Relaxed structures: P21/m HfS3(001) on P21/m ZrS3(001)

1 cell of HfS3(001) on 1 of ZrS3(001), with [010] along [010]; the film is strained by +1.3% and +0.9% in the plane and −0.4% along its normal. The learned potential PET-MAD placed the film on the substrate, for up to three pairs of terminations. DFT then relaxed up to 6 Å on each side of the interface, with the rest of the substrate held and the rest of the film rigid, and the same atoms of each slab alone.

The interface (6 Hf, 36 S and 6 Zr atoms), relaxed in r2SCAN+rVV10:
48
Lattice="3.6367 0 0 0 5.1429 0 0 0 64" pbc="T T F"
S 0.903 1.978 6.805
S 0.91 5.057 6.798
Zr 2.726 0.947 8.374
S 2.728 3.519 9.287
S 0.908 0.942 10.238
Zr 0.909 3.515 11.15
S 2.728 2.474 12.71
S 2.728 4.537 12.729
S 0.909 1.086 15.749
S 0.909 3.149 15.769
Zr 2.728 2.108 17.329
S 2.728 4.681 18.226
S 0.909 2.108 19.199
Zr 0.909 4.681 20.096
S 2.728 0.56 21.676
S 2.728 3.64 21.656
S 0.909 2.251 24.696
S 0.909 4.315 24.715
Zr 2.728 3.274 26.275
S 2.73 0.703 27.171
S 0.91 3.272 28.145
Zr 0.912 0.701 29.041
S 2.731 1.721 30.625
S 2.732 4.794 30.594
S 0.932 3.345 33.63
S 0.93 0.282 33.66
Hf 2.75 4.371 35.187
S 2.75 1.801 36.083
S 0.932 4.371 37.029
Hf 0.932 1.8 37.927
S 2.755 0.766 39.47
S 2.745 2.843 39.463
S 0.928 1.454 42.533
S 0.935 4.521 42.524
Hf 2.75 0.415 44.069
S 2.75 2.987 44.967
S 0.932 0.418 45.91
Hf 0.932 2.989 46.808
S 2.745 4.032 48.344
S 2.755 1.955 48.351
S 0.935 0.568 51.405
S 0.928 2.644 51.414
Hf 2.75 1.604 52.95
S 2.749 4.176 53.84
S 0.93 1.607 54.782
Hf 0.93 4.179 55.674
S 2.744 0.075 57.21
S 2.753 3.142 57.219

The strained slab of P21/m HfS3(001) alone (6 Hf and 18 S atoms), relaxed in r2SCAN+rVV10:
24
Lattice="3.6367 0 0 0 5.1429 0 0 0 38.4" pbc="T T F"
S 0.935 0.265 7.41
S 0.937 3.326 7.407
Hf 2.755 4.366 8.95
S 2.756 1.794 9.849
S 0.936 4.365 10.793
Hf 0.937 1.793 11.69
S 2.761 0.759 13.233
S 2.75 2.836 13.226
S 0.934 1.447 16.297
S 0.941 4.514 16.288
Hf 2.756 0.408 17.833
S 2.756 2.98 18.73
S 0.938 0.411 19.674
Hf 0.937 2.983 20.571
S 2.761 1.949 22.114
S 2.75 4.026 22.107
S 0.941 0.561 25.169
S 0.934 2.637 25.178
Hf 2.756 1.598 26.714
S 2.755 4.169 27.603
S 0.936 1.6 28.546
Hf 0.936 4.172 29.438
S 2.75 0.068 30.973
S 2.759 3.135 30.982
